Relaxed point defects in Ga2Se5 (Cc)

Each is one defect in a periodic cell, named by the atoms that it adds and removes. Nearby atoms may have rearranged, and its site needn't be the most stable one. Unless it was free, the lattice is the bulk crystal's, which may come from another functional.

One Se vacancy (Ga20Se49, charge -3, atomic moments summing to 0.6 μB), relaxed in r2SCAN+rVV10:
69
Lattice="-9.6222 -7.4488 -0.363 -9.6222 7.4488 -0.363 -0.1367 0 -12.3466" pbc="T T T"
Se -13.362 -3.755 -11.672
Se -11.641 3.569 -11.538
Se -9.582 -3.894 -11.385
Se -5.771 -3.846 -11.265
Se -15.439 -0.371 -11.199
Se -11.426 -0.225 -11.133
Se -7.639 -0.236 -11.065
Se -9.396 6.954 -11.086
Ga -7.554 5.08 -10.955
Se -3.748 -0.2 -10.873
Ga -13.412 -1.593 -10.707
Ga -11.472 5.742 -10.668
Ga -9.542 -1.741 -10.538
Ga -5.698 -1.646 -10.437
Se -5.815 3.168 -10.36
Se -9.071 3.216 -9.957
Se -13.181 2.858 -9.74
Se -7.451 -4.548 -9.637
Se -11.382 -4.677 -9.446
Ga -15.514 -0.104 -8.755
Ga -11.552 0.029 -8.663
Ga -9.459 7.248 -8.653
Ga -7.698 0.209 -8.648
Ga -3.796 0.097 -8.384
Se -13.468 -1.46 -8.237
Se -11.585 5.99 -8.209
Se -9.573 -1.314 -8.064
Se -15.511 2.174 -8.129
Se -7.712 2.527 -8.081
Se -17.329 -1.452 -8.019
Se -5.83 -1.281 -7.971
Se -9.661 -5.399 -7.924
Se -11.68 2.238 -7.941
Se -3.788 2.265 -7.58
Se -11.337 -3.617 -5.518
Se -13.568 3.814 -5.359
Se -7.645 -3.705 -5.193
Se -9.723 3.99 -5.223
Se -15.384 0.137 -5.111
Se -9.637 -7.222 -4.872
Se -11.517 0.319 -4.949
Se -7.68 0.385 -4.883
Se -5.99 4.051 -4.888
Se -3.886 0.327 -4.695
Ga -11.537 -5.726 -4.525
Ga -13.56 1.646 -4.487
Ga -9.638 1.793 -4.398
Ga -7.654 -5.874 -4.217
Ga -5.783 1.842 -4.203
Se -9.648 -3.03 -3.926
Se -11.651 4.557 -3.645
Se -13.513 -2.445 -3.372
Se -5.842 -2.816 -3.178
Se -7.902 4.539 -3.212
Ga -15.122 -0.64 -2.67
Ga -11.55 0.093 -2.474
Ga -7.76 0.007 -2.407
Ga -3.93 0.035 -2.245
Se -17.337 1.235 -2.189
Ga -0.089 0.037 -2.039
Se -13.629 1.289 -2.009
Se -9.657 1.524 -1.913
Se -11.669 -2.149 -1.837
Se -5.872 1.452 -1.753
Se -2.052 1.513 -1.673
Se -10.046 5.254 -1.709
Se -7.771 -2.179 -1.638
Se -4.04 -2.198 -1.503
Se -6.554 4.973 -1.009

One interstitial Ga atom (Ga21Se50, charge +1), loosely relaxed in r2SCAN+rVV10:
71
Lattice="-9.6222 -7.4488 -0.363 -9.6222 7.4488 -0.363 -0.1367 0 -12.3466" pbc="T T T"
Se -13.534 -3.793 -11.78
Se -9.653 -3.869 -11.485
Se -11.616 3.51 -11.498
Se -7.837 3.595 -11.359
Se -5.861 -3.934 -11.309
Se -15.393 -0.189 -11.312
Se -11.512 -0.197 -11.189
Se -7.664 -0.23 -11.056
Se -9.637 7.244 -11.142
Se -3.82 -0.303 -10.954
Ga -13.453 -1.628 -10.795
Ga -11.524 5.73 -10.708
Ga -9.605 -1.675 -10.637
Ga -7.723 5.816 -10.557
Ga -5.77 -1.725 -10.508
Se -5.426 2.734 -9.86
Se -11.271 -4.518 -9.829
Se -13.213 2.878 -9.782
Se -9.427 2.897 -9.665
Se -7.436 -4.562 -9.591
Ga -15.469 0.068 -8.852
Ga -9.794 -7.326 -8.669
Ga -11.556 0.05 -8.707
Ga -7.748 -0.036 -8.589
Ga -3.934 -0.077 -8.481
Se -17.495 -1.309 -8.431
Se -13.542 -1.393 -8.309
Se -9.704 -1.462 -8.154
Se -15.624 2.276 -8.076
Se -5.873 -1.485 -8.013
Se -9.931 -5.102 -7.907
Se -2.022 -1.448 -7.863
Se -11.75 2.268 -7.935
Se -8.046 2.152 -7.753
Se -4.051 2.178 -7.822
Ga -6.067 4.066 -7.458
Se -13.484 3.849 -5.405
Se -11.664 -3.526 -5.267
Se -7.749 -3.57 -5.203
Se -9.624 3.895 -5.207
Se -15.34 0.206 -5.115
Se -11.461 0.219 -4.957
Se -9.589 -7.2 -4.933
Se -7.627 0.236 -4.808
Se -5.81 3.905 -4.801
Se -3.8 0.24 -4.692
Ga -11.518 -5.744 -4.476
Ga -13.41 1.653 -4.546
Ga -7.652 -5.769 -4.36
Ga -9.561 1.69 -4.377
Ga -5.727 1.644 -4.156
Se -11.282 4.551 -3.566
Se -13.137 -2.875 -3.472
Se -9.291 -2.892 -3.476
Se -5.455 -2.909 -3.347
Se -7.545 4.576 -3.154
Ga -15.442 -0.004 -2.632
Ga -9.658 -7.436 -2.451
Ga -11.556 0.01 -2.471
Ga -7.726 -0.027 -2.324
Ga -3.865 -0.038 -2.204
Se -13.525 1.429 -2.068
Se -7.761 -5.989 -1.881
Se -9.65 1.449 -1.897
Se -15.656 -2.182 -1.759
Se -11.625 -2.211 -1.693
Se -5.814 1.385 -1.694
Se -9.862 5.241 -1.671
Se -7.825 -2.276 -1.633
Se -1.983 1.436 -1.637
Se -4.007 -2.285 -1.495

One interstitial Ga atom (Ga21Se50, charge +3), loosely relaxed in r2SCAN+rVV10:
71
Lattice="-9.6222 -7.4488 -0.363 -9.6222 7.4488 -0.363 -0.1367 0 -12.3466" pbc="T T T"
Ga -17.115 -1.675 -12.131
Se -13.423 -3.827 -11.68
Se -9.511 -3.881 -11.457
Se -11.601 3.451 -11.428
Se -15.302 -0.235 -11.267
Se -5.702 -3.882 -11.25
Se -7.851 3.483 -11.206
Se -9.473 7.132 -11.214
Se -11.424 -0.244 -11.146
Se -7.579 -0.203 -11.027
Se -3.716 -0.246 -10.893
Ga -13.363 -1.653 -10.754
Ga -11.457 5.728 -10.746
Ga -9.497 -1.683 -10.577
Ga -5.674 -1.653 -10.427
Se -11.038 -4.656 -9.769
Se -13.456 2.844 -9.803
Se -7.4 -4.6 -9.594
Se -9.971 2.795 -9.559
Se -5.125 2.687 -9.54
Ga -7.21 3.9 -8.941
Ga -15.395 -0.11 -8.829
Ga -11.54 -0.098 -8.662
Ga -9.469 7.232 -8.747
Ga -7.669 0.034 -8.57
Ga -3.754 -0.069 -8.383
Se -13.485 -1.532 -8.258
Se -11.493 5.924 -8.251
Se -9.591 -1.45 -8.093
Se -15.53 2.155 -8.109
Se -9.619 -5.409 -7.971
Se -17.255 -1.514 -8.046
Se -5.782 -1.408 -7.955
Se -11.78 2.159 -7.935
Se -8.115 2.159 -7.577
Se -3.857 2.182 -7.597
Se -13.562 3.914 -5.41
Se -11.681 -3.472 -5.279
Se -7.804 -3.495 -5.187
Se -9.732 3.915 -5.166
Se -15.423 0.282 -5.117
Se -5.965 3.978 -5.046
Se -9.667 -7.156 -4.945
Se -11.581 0.247 -4.937
Se -7.729 0.272 -4.774
Se -3.907 0.325 -4.715
Ga -11.596 -5.707 -4.487
Ga -13.503 1.722 -4.525
Ga -7.75 -5.709 -4.363
Ga -9.682 1.685 -4.33
Ga -5.845 1.768 -4.23
Se -13.21 -2.866 -3.559
Se -11.475 4.616 -3.514
Se -7.769 4.556 -3.52
Se -5.574 -2.86 -3.366
Se -9.35 -2.848 -3.442
Ga -15.557 0.132 -2.658
Ga -11.686 0.017 -2.449
Ga -7.797 0.047 -2.307
Ga -3.971 0.076 -2.235
Ga -0.146 0.057 -2.11
Se -13.621 1.492 -2.048
Se -7.885 -5.917 -1.879
Se -15.786 -2.092 -1.873
Se -9.775 1.456 -1.866
Se -5.905 1.51 -1.753
Se -11.757 -2.231 -1.709
Se -2.068 1.508 -1.654
Se -9.958 5.281 -1.705
Se -7.869 -2.214 -1.619
Se -4.072 -2.179 -1.532

One interstitial Ga atom (Ga21Se50, charge -1), loosely relaxed in r2SCAN+rVV10:
71
Lattice="-9.6222 -7.4488 -0.363 -9.6222 7.4488 -0.363 -0.1367 0 -12.3466" pbc="T T T"
Se -7.968 3.907 -12.323
Se -13.743 -4.073 -11.465
Se -9.797 -3.883 -11.482
Se -15.425 -0.302 -11.41
Se -5.856 -3.837 -11.342
Se -11.543 3.354 -11.219
Se -9.718 7.177 -11.152
Se -11.68 -0.31 -11.074
Se -7.741 -0.274 -10.851
Se -3.795 -0.298 -10.759
Ga -7.78 5.691 -10.783
Ga -13.605 -1.836 -10.734
Ga -7.724 2.443 -10.563
Ga -11.543 5.617 -10.582
Ga -9.782 -1.771 -10.533
Ga -5.714 -1.733 -10.346
Se -7.664 -4.566 -9.753
Se -13.455 2.8 -9.675
Se -11.49 -4.693 -9.495
Se -5.696 2.693 -9.377
Se -9.611 2.578 -9.186
Ga -15.582 -0.098 -8.941
Ga -9.701 7.359 -8.675
Ga -11.798 -0.091 -8.593
Se -13.742 -1.59 -8.271
Ga -7.834 -0.217 -8.313
Ga -3.857 0.011 -8.263
Se -7.849 5.805 -8.266
Se -15.816 2.128 -8.205
Se -9.865 -1.561 -8.05
Se -11.599 5.914 -8.123
Se -9.644 -5.282 -7.967
Se -5.82 -1.534 -7.878
Se -12.332 2.002 -7.656
Se -7.941 1.961 -7.469
Se -3.453 2.05 -7.227
Se -13.558 4.09 -5.395
Se -11.393 -3.434 -5.311
Se -15.27 0.421 -5.252
Se -9.588 3.978 -5.274
Se -5.713 3.912 -5.162
Se -7.672 -3.358 -5.119
Se -9.496 -7.062 -4.969
Se -11.385 0.352 -4.96
Se -7.561 0.31 -4.685
Ga -13.334 1.845 -4.715
Se -3.729 0.295 -4.57
Ga -11.459 -5.641 -4.517
Ga -7.593 -5.598 -4.4
Ga -9.481 1.809 -4.361
Ga -5.642 1.771 -4.165
Se -13.109 -2.712 -3.68
Se -11.236 4.74 -3.65
Se -7.276 4.718 -3.49
Se -9.286 -2.755 -3.405
Se -5.432 -2.734 -3.23
Ga -15.311 0.218 -2.793
Ga -9.592 -7.274 -2.499
Ga -11.551 0.151 -2.49
Ga -7.66 0.106 -2.236
Se -13.452 1.661 -2.169
Se -15.333 -2.01 -2.1
Ga -3.78 0.111 -2.116
Se -11.52 -5.826 -2.008
Se -7.666 -5.865 -1.913
Se -9.637 1.562 -1.874
Se -11.728 -2.086 -1.762
Se -9.825 5.404 -1.807
Se -5.743 1.559 -1.679
Se -7.824 -2.116 -1.516
Se -3.883 -2.134 -1.428

One interstitial Ga atom (Ga21Se50, charge -3), loosely relaxed in r2SCAN+rVV10:
71
Lattice="-9.6222 -7.4488 -0.363 -9.6222 7.4488 -0.363 -0.1367 0 -12.3466" pbc="T T T"
Se -7.715 3.704 -12.048
Se -11.722 3.432 -11.646
Se -9.742 -3.836 -11.497
Se -7.75 -0.347 -11.458
Se -13.528 -4.011 -11.406
Se -5.928 -3.78 -11.333
Se -15.41 -0.363 -11.328
Se -11.624 -0.257 -11.132
Se -9.596 7.075 -11.077
Se -3.773 -0.34 -10.802
Ga -13.495 -1.802 -10.692
Ga -11.522 5.575 -10.709
Ga -9.676 -1.685 -10.635
Ga -7.68 5.556 -10.6
Ga -7.837 1.988 -10.48
Ga -5.861 -1.583 -10.412
Se -13.713 3.008 -10.313
Se -11.728 -4.574 -9.857
Se -7.906 -4.778 -9.354
Se -9.823 2.455 -9.214
Se -6.032 1.828 -9.061
Ga -15.458 -0.131 -8.856
Ga -11.56 0.116 -8.661
Ga -9.691 7.232 -8.617
Ga -3.813 -0.141 -8.308
Se -13.535 -1.518 -8.244
Se -9.569 -1.296 -8.204
Se -15.7 2.12 -8.198
Se -11.568 5.713 -8.221
Se -7.755 5.774 -8.107
Ga -7.491 0.241 -7.966
Se -9.73 -5.414 -7.914
Se -5.821 -1.61 -7.917
Se -12.453 2.066 -7.697
Se -3.371 1.932 -7.346
Se -8.785 2.095 -7.101
Ga -13.266 1.693 -5.502
Se -11.508 -3.514 -5.407
Se -7.62 -3.489 -5.269
Se -15.247 0.308 -5.185
Se -5.768 3.926 -5.177
Se -13.383 4.061 -5.228
Se -9.749 4.053 -5.052
Se -9.493 -7.134 -4.908
Se -11.461 0.17 -4.868
Se -7.537 0.292 -4.778
Se -3.719 0.27 -4.608
Ga -9.615 1.725 -4.557
Ga -11.439 -5.681 -4.507
Ga -7.553 -5.674 -4.425
Ga -5.641 1.767 -4.252
Se -13.055 -2.777 -3.664
Se -9.237 -2.818 -3.59
Se -7.262 4.71 -3.437
Se -11.242 4.748 -3.329
Se -5.411 -2.805 -3.228
Ga -15.164 0.272 -2.703
Ga -9.542 -7.276 -2.433
Ga -11.62 0.161 -2.413
Ga -7.686 0.106 -2.284
Ga -3.804 0.112 -2.156
Se -15.361 -1.99 -2.053
Se -11.517 -5.854 -2.012
Se -9.623 1.543 -1.968
Se -7.618 -5.845 -1.942
Se -11.625 -2.148 -1.822
Se -13.428 1.576 -1.815
Se -5.759 1.579 -1.784
Se -7.892 -2.167 -1.706
Se -9.683 5.435 -1.619
Se -4.092 -2.062 -1.327

One interstitial Ga atom (Ga21Se50, charge +2, atomic moments summing to 0.7 μB), loosely relaxed in r2SCAN+rVV10:
71
Lattice="-9.6222 -7.4488 -0.363 -9.6222 7.4488 -0.363 -0.1367 0 -12.3466" pbc="T T T"
Ga -17.111 -1.73 -12.077
Se -13.146 -3.874 -11.789
Se -9.533 -3.909 -11.457
Se -11.687 3.464 -11.492
Se -5.809 -3.869 -11.282
Se -15.288 -0.293 -11.275
Se -11.464 -0.278 -11.167
Se -9.488 7.095 -11.206
Se -7.802 3.454 -11.111
Se -7.629 -0.211 -11.014
Se -3.77 -0.253 -10.871
Ga -13.361 -1.784 -10.796
Ga -11.502 5.711 -10.75
Ga -9.542 -1.702 -10.587
Ga -5.729 -1.669 -10.413
Se -11.21 -4.642 -9.865
Se -13.597 2.822 -9.854
Se -7.554 -4.649 -9.599
Se -10.093 2.809 -9.597
Se -5.23 2.64 -9.369
Ga -15.414 -0.177 -8.845
Ga -7.245 3.803 -8.767
Ga -11.596 -0.136 -8.693
Ga -9.519 7.226 -8.735
Ga -7.735 0.041 -8.555
Ga -3.785 -0.074 -8.367
Se -13.502 -1.6 -8.285
Se -11.533 5.883 -8.258
Se -9.643 -1.483 -8.105
Se -15.555 2.095 -8.139
Se -9.645 -5.421 -7.986
Se -17.303 -1.505 -8.025
Se -11.899 2.122 -7.997
Se -5.833 -1.388 -7.937
Se -8.417 2.087 -7.537
Se -3.819 2.148 -7.538
Se -13.538 3.95 -5.406
Se -11.617 -3.465 -5.311
Se -7.731 -3.489 -5.194
Se -9.708 3.979 -5.17
Se -15.373 0.288 -5.113
Se -5.929 3.983 -5.069
Se -11.52 0.326 -4.987
Se -9.618 -7.135 -4.928
Se -7.68 0.303 -4.762
Se -3.858 0.341 -4.67
Ga -11.544 -5.682 -4.472
Ga -13.471 1.756 -4.534
Ga -7.694 -5.696 -4.358
Ga -9.616 1.747 -4.349
Ga -5.793 1.793 -4.21
Se -13.118 -2.807 -3.584
Se -9.308 -2.814 -3.471
Se -7.717 4.587 -3.528
Se -11.441 4.657 -3.498
Se -5.541 -2.822 -3.352
Ga -15.501 0.11 -2.65
Ga -9.712 -7.372 -2.462
Ga -11.604 0.09 -2.508
Ga -7.754 0.09 -2.299
Ga -3.927 0.105 -2.204
Se -13.574 1.507 -2.06
Se -7.818 -5.91 -1.872
Se -9.717 1.526 -1.877
Se -15.758 -2.104 -1.849
Se -11.663 -2.149 -1.783
Se -5.862 1.545 -1.726
Se -9.907 5.301 -1.7
Se -7.851 -2.174 -1.626
Se -2.009 1.531 -1.637
Se -4.042 -2.15 -1.503

One interstitial Ga atom (Ga21Se50, charge -2, atomic moments summing to 0.7 μB), loosely relaxed in r2SCAN+rVV10:
71
Lattice="-9.6222 -7.4488 -0.363 -9.6222 7.4488 -0.363 -0.1367 0 -12.3466" pbc="T T T"
Se -7.388 3.691 -12.021
Se -11.801 3.52 -11.719
Se -9.679 -3.822 -11.46
Se -7.76 -0.291 -11.395
Se -13.594 -4.126 -11.341
Se -5.914 -3.769 -11.305
Se -15.426 -0.364 -11.336
Se -11.688 -0.33 -11.073
Se -9.634 7.066 -11.113
Se -3.862 -0.274 -10.773
Ga -13.579 -1.888 -10.709
Ga -11.589 5.614 -10.706
Ga -9.683 -1.669 -10.586
Ga -7.708 5.557 -10.62
Ga -7.866 2.032 -10.453
Ga -5.903 -1.579 -10.389
Se -13.758 2.977 -10.2
Se -11.77 -4.602 -9.807
Se -9.99 2.579 -9.533
Se -7.94 -4.71 -9.448
Ga -15.52 -0.125 -8.882
Se -6.314 2.028 -8.662
Ga -9.716 7.264 -8.652
Ga -11.748 -0.106 -8.6
Ga -3.864 -0.13 -8.284
Se -13.674 -1.625 -8.23
Se -15.668 2.133 -8.241
Se -11.613 5.75 -8.226
Se -9.662 -1.38 -8.139
Se -7.805 5.782 -8.133
Se -9.682 -5.403 -7.902
Se -5.89 -1.566 -7.902
Ga -7.677 0.189 -7.729
Se -12.365 1.997 -7.748
Se -3.409 1.974 -7.381
Se -9.047 2.209 -7.342
Ga -13.215 1.746 -5.515
Se -11.43 -3.537 -5.404
Se -7.602 -3.474 -5.276
Se -13.308 4.101 -5.267
Se -15.187 0.366 -5.195
Se -5.697 3.932 -5.215
Se -9.68 4.018 -5.09
Se -9.429 -7.154 -4.915
Se -7.553 0.36 -4.871
Se -11.393 0.241 -4.85
Se -3.674 0.255 -4.654
Ga -11.381 -5.714 -4.517
Ga -7.52 -5.652 -4.422
Ga -9.56 1.77 -4.368
Ga -5.584 1.766 -4.312
Se -13.002 -2.787 -3.687
Se -9.225 -2.819 -3.591
Se -7.189 4.716 -3.475
Se -5.367 -2.811 -3.27
Se -11.15 4.716 -3.324
Ga -15.126 0.311 -2.719
Ga -9.483 -7.322 -2.437
Ga -11.608 0.142 -2.4
Ga -7.631 0.063 -2.289
Ga -3.754 0.072 -2.193
Se -15.292 -1.965 -2.108
Se -11.473 -5.906 -2.024
Se -7.589 -5.843 -1.94
Se -9.564 1.503 -1.896
Se -5.721 1.548 -1.857
Se -11.59 -2.166 -1.819
Se -13.39 1.558 -1.761
Se -7.817 -2.2 -1.727
Se -9.566 5.376 -1.628
Se -4.044 -2.1 -1.363

One interstitial Se atom (Ga20Se51, charge +2), loosely relaxed in r2SCAN+rVV10:
71
Lattice="-9.6222 -7.4488 -0.363 -9.6222 7.4488 -0.363 -0.1367 0 -12.3466" pbc="T T T"
Se -13.652 -3.836 -11.857
Se -11.785 3.614 -11.641
Se -9.628 -3.888 -11.548
Se -15.485 -0.253 -11.353
Se -7.83 3.536 -11.419
Se -5.902 -3.796 -11.306
Se -11.608 -0.275 -11.236
Se -9.69 7.195 -11.131
Se -7.777 -0.196 -11.025
Ga -13.559 -1.706 -10.816
Se -3.895 -0.166 -10.842
Ga -11.651 5.768 -10.683
Ga -9.672 -1.705 -10.65
Ga -7.796 5.755 -10.54
Ga -5.84 -1.594 -10.425
Se -5.879 2.906 -10.192
Se -13.461 2.938 -10.007
Se -11.231 -4.544 -9.854
Se -7.496 -4.531 -9.593
Se -9.884 2.768 -9.544
Ga -15.536 -0.014 -8.887
Ga -11.716 -0.062 -8.772
Ga -7.919 0 -8.556
Ga -3.969 0.036 -8.352
Se -13.647 -1.489 -8.329
Ga -0.147 -0.031 -8.29
Se -9.823 -1.493 -8.166
Se -15.601 2.233 -8.146
Se -11.852 2.22 -8.097
Se -7.861 5.989 -8.062
Se -9.849 -5.215 -7.965
Se -5.956 -1.339 -7.934
Se -2.095 -1.477 -7.846
Se -8.357 2.179 -7.785
Se -3.519 2.177 -7.457
Se -5.728 2.979 -7.043
Se -11.377 -3.553 -5.252
Se -13.396 3.905 -5.303
Se -9.719 3.914 -5.276
Se -7.61 -3.545 -5.178
Se -15.265 0.245 -5.181
Se -11.406 0.254 -4.967
Se -9.514 -7.209 -4.926
Se -5.531 3.887 -4.868
Se -7.549 0.322 -4.762
Se -3.753 0.242 -4.557
Ga -13.364 1.662 -4.513
Ga -11.445 -5.769 -4.419
Ga -7.588 -5.765 -4.367
Ga -9.524 1.736 -4.384
Ga -5.653 1.691 -4.022
Se -11.439 4.498 -3.688
Se -12.911 -2.859 -3.534
Se -9.212 -2.892 -3.476
Se -5.51 -2.845 -3.206
Se -7.764 4.695 -3.132
Ga -19.209 0.038 -2.809
Ga -15.379 -0.046 -2.704
Ga -11.496 0.031 -2.482
Ga -7.682 0.034 -2.293
Se -17.291 1.437 -2.252
Ga -3.811 -0.02 -2.098
Se -13.496 1.396 -2.053
Se -15.587 -2.253 -1.939
Se -9.621 1.492 -1.892
Se -11.496 -2.201 -1.71
Se -9.661 5.226 -1.71
Se -7.714 -2.227 -1.613
Se -5.766 1.404 -1.58
Se -1.897 1.441 -1.565
Se -3.969 -2.268 -1.397

One interstitial Se atom (Ga20Se51, charge +4), loosely relaxed in r2SCAN+rVV10:
71
Lattice="-9.6222 -7.4488 -0.363 -9.6222 7.4488 -0.363 -0.1367 0 -12.3466" pbc="T T T"
Se -13.684 -3.786 -11.825
Se -9.626 -3.811 -11.543
Se -11.568 3.581 -11.465
Se -7.852 3.664 -11.492
Se -15.429 -0.159 -11.364
Se -5.802 -3.815 -11.296
Se -11.588 -0.198 -11.208
Se -9.664 7.277 -11.13
Se -7.735 -0.174 -11.033
Se -3.845 -0.191 -10.957
Ga -13.533 -1.642 -10.818
Ga -9.676 -1.627 -10.626
Ga -11.581 5.837 -10.647
Ga -7.743 5.878 -10.563
Ga -5.802 -1.601 -10.473
Se -5.84 3.054 -10.032
Se -9.78 3.069 -9.943
Se -11.158 -4.531 -9.818
Se -7.448 -4.465 -9.647
Se -13.48 2.853 -9.631
Ga -15.49 0.016 -8.895
Ga -11.693 0.014 -8.725
Ga -9.711 -7.39 -8.643
Ga -7.865 -0.003 -8.587
Ga -3.902 0.06 -8.518
Se -17.446 -1.403 -8.444
Se -13.62 -1.449 -8.321
Se -15.542 2.296 -8.155
Se -9.779 -1.426 -8.137
Se -5.879 -1.301 -7.967
Se -3.951 2.398 -7.955
Se -9.817 -5.141 -7.922
Se -11.816 2.242 -7.933
Se -2.06 -1.361 -7.816
Se -7.943 2.272 -7.794
Se -5.899 1.911 -6.658
Se -11.434 -3.612 -5.317
Se -13.457 3.838 -5.289
Se -9.717 3.791 -5.272
Se -15.308 0.161 -5.179
Se -5.765 3.708 -5.155
Se -7.595 -3.574 -5.107
Se -11.425 0.159 -4.95
Se -9.54 -7.236 -4.936
Se -7.562 0.223 -4.562
Se -3.827 0.256 -4.515
Ga -13.387 1.564 -4.535
Ga -11.468 -5.801 -4.427
Ga -7.604 -5.815 -4.338
Ga -9.562 1.636 -4.297
Ga -5.699 1.701 -3.773
Se -11.442 4.426 -3.722
Se -13.012 -2.974 -3.639
Se -9.245 -2.943 -3.44
Se -5.47 -2.936 -3.182
Se -7.804 4.613 -3.083
Ga -19.233 0.017 -2.825
Ga -15.415 -0.104 -2.694
Ga -11.568 -0.066 -2.475
Se -17.315 1.382 -2.227
Ga -7.761 -0.039 -2.103
Se -13.534 1.338 -2.07
Ga -3.795 -0.048 -2.048
Se -15.614 -2.32 -1.912
Se -11.668 -2.326 -1.776
Se -9.715 1.411 -1.81
Se -9.699 5.2 -1.734
Se -1.901 1.434 -1.566
Se -7.82 -2.339 -1.53
Se -3.914 -2.312 -1.388
Se -5.785 1.338 -1.406

One interstitial Se atom (Ga20Se51, charge -2), loosely relaxed in r2SCAN+rVV10:
71
Lattice="-9.6222 -7.4488 -0.363 -9.6222 7.4488 -0.363 -0.1367 0 -12.3466" pbc="T T T"
Se -8.071 3.825 -12.154
Se -11.684 3.511 -11.58
Se -7.566 -0.738 -11.488
Se -9.692 -4 -11.371
Se -5.908 -4.081 -11.333
Se -15.414 -0.29 -11.261
Se -13.876 -3.883 -11.246
Se -11.487 -0.284 -11.204
Se -9.519 7.038 -10.989
Se -3.809 -0.416 -10.804
Ga -13.439 -1.616 -10.672
Se -9.56 2.764 -10.656
Ga -9.608 -1.782 -10.61
Ga -11.455 5.653 -10.622
Ga -5.732 -1.925 -10.401
Ga -7.431 5.344 -10.399
Se -6.913 1.331 -10.264
Se -7.801 -4.551 -9.863
Se -13.518 2.725 -9.497
Se -11.726 -4.784 -9.265
Se -5.95 3.659 -9.235
Ga -15.508 0.009 -8.796
Ga -11.523 0.084 -8.713
Ga -9.671 7.405 -8.595
Ga -3.889 -0.2 -8.339
Se -17.422 -1.37 -8.197
Se -13.487 -1.319 -8.208
Se -9.573 -1.34 -8.207
Ga -7.627 0.25 -8.235
Se -15.51 2.229 -8.067
Se -11.568 5.869 -8.14
Se -11.656 2.323 -8.03
Se -5.912 -1.542 -7.933
Se -9.822 -5.273 -7.804
Se -3.835 1.938 -7.405
Se -8.415 2.228 -7.295
Se -11.659 -3.528 -5.42
Se -13.488 3.938 -5.407
Se -7.68 -3.563 -5.266
Se -15.312 0.267 -5.121
Se -11.427 0.281 -5.069
Ga -9.399 1.714 -5.146
Se -5.859 3.882 -5.064
Se -9.693 4.086 -5.095
Se -9.588 -7.117 -4.856
Se -7.57 0.136 -4.693
Se -3.795 0.245 -4.585
Ga -13.37 1.726 -4.617
Ga -11.543 -5.678 -4.474
Ga -7.625 -5.721 -4.338
Ga -5.756 1.691 -4.173
Se -13.178 -2.809 -3.672
Se -9.3 -2.89 -3.591
Se -11.327 4.701 -3.474
Se -7.401 4.641 -3.37
Se -5.467 -2.857 -3.332
Ga -15.378 0.071 -2.658
Ga -11.422 0.088 -2.576
Ga -9.676 -7.283 -2.391
Ga -7.819 0.042 -2.262
Ga -3.906 0.062 -2.129
Se -13.448 1.484 -2.142
Se -11.651 -5.859 -1.978
Se -7.7 -5.913 -1.856
Se -11.687 -2.155 -1.852
Se -15.468 -2.15 -1.913
Se -9.66 1.488 -1.85
Se -7.917 -2.273 -1.731
Se -5.854 1.49 -1.712
Se -9.881 5.402 -1.677
Se -4.119 -2.174 -1.413

One interstitial Se atom (Ga20Se51, charge -4), relaxed in r2SCAN+rVV10:
71
Lattice="-9.6222 -7.4488 -0.363 -9.6222 7.4488 -0.363 -0.1367 0 -12.3466" pbc="T T T"
Se -8.005 3.66 -12.334
Se -11.582 3.452 -11.622
Se -13.41 -3.996 -11.518
Se -7.596 -0.636 -11.468
Se -9.688 -4.062 -11.364
Se -5.928 -4.07 -11.317
Se -15.407 -0.387 -11.251
Se -11.531 -0.38 -11.25
Se -3.756 -0.482 -10.821
Se -9.407 6.859 -10.843
Ga -13.476 -1.836 -10.683
Ga -9.566 -1.795 -10.696
Se -9.398 2.606 -10.74
Ga -7.473 5.241 -10.656
Ga -5.801 -1.885 -10.465
Ga -11.444 5.525 -10.54
Se -6.781 1.81 -9.959
Se -7.871 -4.583 -9.771
Se -11.911 -4.699 -9.626
Se -13.51 2.721 -9.544
Ga -19.201 -0.049 -8.806
Ga -15.494 -0.02 -8.79
Ga -11.526 0.027 -8.793
Se -6.766 3.962 -8.791
Ga -3.887 -0.147 -8.373
Se -9.563 -1.366 -8.28
Ga -7.672 0.321 -8.275
Se -13.48 -1.38 -8.247
Se -15.418 2.225 -8.088
Se -11.608 2.269 -8.099
Se -11.581 5.894 -8.088
Se -5.933 -1.464 -7.978
Se -9.809 -5.253 -7.852
Se -17.328 -1.055 -7.692
Se -3.953 2.036 -7.584
Se -8.744 2.06 -7.118
Se -11.65 -3.522 -5.516
Se -7.615 -3.557 -5.274
Se -13.445 3.957 -5.347
Se -15.277 0.291 -5.094
Se -5.918 3.857 -5.117
Se -11.509 0.244 -5.041
Se -9.703 4.049 -5.019
Se -9.594 -7.093 -4.853
Ga -9.461 1.627 -4.887
Se -7.526 0.065 -4.66
Se -3.775 0.278 -4.659
Ga -11.531 -5.64 -4.526
Ga -13.367 1.75 -4.549
Ga -7.611 -5.723 -4.376
Ga -5.761 1.673 -4.211
Se -13.149 -2.812 -3.752
Se -9.245 -2.888 -3.609
Se -7.4 4.646 -3.398
Se -11.289 4.746 -3.38
Se -5.458 -2.851 -3.298
Ga -11.467 0.043 -2.582
Ga -15.364 0.102 -2.634
Ga -9.684 -7.214 -2.404
Ga -7.746 0.011 -2.228
Ga -3.873 0.073 -2.191
Se -13.431 1.497 -2.067
Se -11.663 -5.804 -2.025
Se -15.417 -2.137 -1.951
Se -9.651 1.479 -2.004
Se -7.684 -5.875 -1.876
Se -11.692 -2.196 -1.905
Se -7.96 -2.275 -1.662
Se -5.809 1.505 -1.74
Se -9.854 5.507 -1.608
Se -4.142 -2.12 -1.378
